Relaxed structures from a DFT study of atomic H adsorbed on bare 4H-SiC(11-20)

They can include metastable forms and reference structures, such as a clean host or a free molecule. Learned potentials proposed many of the starting structures, and made any amorphous part.

A slab (C56HSi56, net moment 1 μB), relaxed in r2SCAN+rVV10 with the first 48 atoms held:
113
Lattice="10.6518 0 0 0 10.0683 0 0 0 26" pbc="T T F"
C 5.322 3.176 5
C 10.648 3.176 5
C 0.009 8.21 5
C 5.334 8.21 5
C 3.58 0.685 5.093
C 8.906 0.686 5.093
C 1.751 5.72 5.093
C 7.077 5.72 5.093
Si 0.177 4.915 5.233
Si 5.503 4.915 5.233
Si 5.154 9.95 5.233
Si 10.48 9.95 5.233
Si 3.742 2.418 5.278
Si 9.068 2.418 5.278
Si 1.589 7.452 5.278
Si 6.915 7.453 5.278
Si 2.654 0.008 6.533
Si 7.98 0.009 6.532
C 0.896 0.635 6.545
C 6.222 0.635 6.545
Si 0.884 2.519 6.497
Si 6.21 2.519 6.497
Si 2.677 5.043 6.533
Si 8.003 5.043 6.533
C 4.435 5.669 6.545
C 9.761 5.669 6.545
Si 4.447 7.553 6.497
Si 9.773 7.553 6.497
C 2.646 3.164 6.559
C 7.971 3.164 6.558
C 2.685 8.198 6.559
C 8.011 8.198 6.559
C 3.536 0.614 8.109
C 8.862 0.615 8.109
Si 3.553 2.506 8.117
Si 8.879 2.507 8.117
C 0.009 3.133 8.095
C 5.335 3.133 8.095
Si 0.018 5.021 8.114
Si 5.344 5.021 8.114
C 1.795 5.648 8.109
C 7.121 5.649 8.109
Si 1.778 7.54 8.117
Si 7.104 7.542 8.118
C 5.322 8.167 8.096
C 10.648 8.167 8.095
Si 5.313 10.055 8.114
Si 10.639 10.055 8.114
C 0.886 0.617 9.645
C 6.213 0.62 9.64
Si 0.881 2.512 9.645
Si 6.21 2.515 9.642
C 2.659 3.143 9.646
C 7.985 3.144 9.645
Si 2.668 5.029 9.646
Si 7.994 5.031 9.648
C 4.447 5.651 9.649
C 9.771 5.65 9.645
Si 4.449 7.543 9.641
Si 9.771 7.545 9.642
C 2.673 8.177 9.648
C 7.995 8.176 9.645
Si 2.661 10.065 9.645
Si 7.99 10.061 9.643
C 3.536 0.615 11.184
C 8.862 0.611 11.179
Si 3.551 2.51 11.174
Si 8.876 2.504 11.174
C 0.006 3.13 11.194
C 5.332 3.134 11.191
Si 0.014 5.018 11.178
Si 5.35 5.022 11.183
C 1.794 5.645 11.183
C 7.121 5.649 11.186
Si 1.772 7.535 11.171
Si 7.118 7.536 11.188
C 5.337 8.177 11.192
C 10.646 8.165 11.192
Si 5.312 10.062 11.162
Si 10.638 10.053 11.175
C 0.896 0.632 12.747
C 6.224 0.624 12.722
C 2.643 3.162 12.733
C 7.967 3.152 12.728
C 9.754 5.664 12.745
Si 4.451 7.547 12.726
C 2.692 8.191 12.733
C 7.997 8.19 12.727
Si 2.653 0.003 12.76
Si 0.878 2.518 12.794
Si 6.202 2.518 12.785
Si 2.674 5.042 12.762
Si 7.986 5.035 12.774
C 4.436 5.675 12.755
Si 9.764 7.551 12.786
Si 7.986 10.064 12.755
Si 3.725 2.419 14.028
Si 9.059 2.415 14.014
Si 1.576 7.446 14.004
Si 5.154 10.025 14.043
Si 0.169 4.91 14.055
Si 5.526 4.891 14.05
Si 10.472 9.947 14.055
C 3.557 0.675 14.226
C 8.899 0.68 14.199
C 1.745 5.716 14.199
C 7.078 5.698 14.21
Si 7.085 7.475 14.2
C 5.313 3.148 14.286
C 10.642 3.171 14.291
C 0.005 8.209 14.279
C 5.368 8.239 14.291
H 4.795 7.886 15.158

A slab (C56HSi56, net moment 1 μB), relaxed in r2SCAN+rVV10 with the first 48 atoms held:
113
Lattice="10.6518 0 0 0 10.0683 0 0 0 26" pbc="T T F"
C 5.322 3.176 5
C 10.648 3.176 5
C 0.009 8.21 5
C 5.334 8.21 5
C 3.58 0.685 5.093
C 8.906 0.686 5.093
C 1.751 5.72 5.093
C 7.077 5.72 5.093
Si 0.177 4.915 5.233
Si 5.503 4.915 5.233
Si 5.154 9.95 5.233
Si 10.48 9.95 5.233
Si 3.742 2.418 5.278
Si 9.068 2.418 5.278
Si 1.589 7.452 5.278
Si 6.915 7.453 5.278
Si 2.654 0.008 6.533
Si 7.98 0.009 6.532
C 0.896 0.635 6.545
C 6.222 0.635 6.545
Si 0.884 2.519 6.497
Si 6.21 2.519 6.497
Si 2.677 5.043 6.533
Si 8.003 5.043 6.533
C 4.435 5.669 6.545
C 9.761 5.669 6.545
Si 4.447 7.553 6.497
Si 9.773 7.553 6.497
C 2.646 3.164 6.559
C 7.971 3.164 6.558
C 2.685 8.198 6.559
C 8.011 8.198 6.559
C 3.536 0.614 8.109
C 8.862 0.615 8.109
Si 3.553 2.506 8.117
Si 8.879 2.507 8.117
C 0.009 3.133 8.095
C 5.335 3.133 8.095
Si 0.018 5.021 8.114
Si 5.344 5.021 8.114
C 1.795 5.648 8.109
C 7.121 5.649 8.109
Si 1.778 7.54 8.117
Si 7.104 7.542 8.118
C 5.322 8.167 8.096
C 10.648 8.167 8.095
Si 5.313 10.055 8.114
Si 10.639 10.055 8.114
C 0.886 0.616 9.644
C 6.212 0.618 9.644
Si 0.884 2.51 9.644
Si 6.209 2.51 9.645
C 2.66 3.143 9.645
C 7.985 3.146 9.648
Si 2.668 5.029 9.643
Si 7.994 5.033 9.647
C 4.445 5.652 9.642
C 9.771 5.651 9.649
Si 4.451 7.548 9.646
Si 9.771 7.548 9.645
C 2.673 8.176 9.643
C 7.995 8.175 9.646
Si 2.664 10.063 9.644
Si 7.988 10.061 9.643
C 3.538 0.613 11.178
C 8.862 0.61 11.179
Si 3.553 2.503 11.173
Si 8.881 2.499 11.171
C 0.009 3.131 11.195
C 5.334 3.132 11.196
Si 0.021 5.019 11.177
Si 5.341 5.018 11.166
C 1.798 5.647 11.18
C 7.109 5.657 11.19
Si 1.78 7.541 11.171
Si 7.106 7.555 11.194
C -0.001 8.164 11.191
C 5.326 8.171 11.191
Si 5.315 10.057 11.178
Si 10.639 10.052 11.174
C 0.897 0.631 12.742
C 6.222 0.633 12.749
C 2.65 3.163 12.731
C 7.971 3.161 12.733
Si 8.001 5.034 12.717
C 4.449 5.681 12.729
C 2.69 8.191 12.723
C 8.005 8.183 12.73
Si 2.655 0.002 12.752
Si 0.888 2.515 12.791
Si 6.209 2.512 12.796
Si 2.684 5.043 12.753
C 9.755 5.669 12.753
Si 4.466 7.568 12.794
Si 9.767 7.56 12.788
Si 7.979 10.06 12.755
Si 3.73 2.407 14.024
Si 9.076 2.406 14.005
Si 0.192 4.911 14.049
Si 5.459 4.899 14.031
Si 1.597 7.452 14.004
Si 5.148 9.928 14.058
Si 10.483 9.941 14.053
C 3.576 0.677 14.19
C 8.911 0.679 14.19
C 1.761 5.717 14.191
Si 7.046 7.568 14.243
C 5.313 3.171 14.303
C 10.651 3.175 14.289
C 7.087 5.677 14.253
C 0.017 8.203 14.286
C 5.349 8.194 14.274
H 7.586 5.257 15.133
